Relaxed structures from a DFT study of the gas-phase protolysis ZnCl2 + H2O2 → Zn(OOH)Cl + HCl

They can include metastable forms and fragments. Learned potentials proposed many of the starting structures.

A free molecule (1 Cl, 1 H, 2 O and 1 Zn atoms, singlet), relaxed in ωB97X-D3(BJ):
5
pbc="F F F"
Zn -0.435 0.579 -0.78
Cl -1.414 2.342 -1.295
O 0.432 -0.95 -0.373
O 0.254 -0.911 1.074
H 1.163 -1.06 1.374

The reactants' complex (2 Cl, 2 H, 2 O and 1 Zn atoms, singlet), relaxed in ωB97X-D3(BJ):
7
pbc="F F F"
Zn -1.023 0.833 -0.187
Cl -1.823 -0.397 1.364
Cl -0.749 2.479 -1.481
O 1.035 -1.373 0.432
H 0.224 -1.317 0.985
O 0.754 -0.366 -0.544
H 1.582 0.14 -0.57
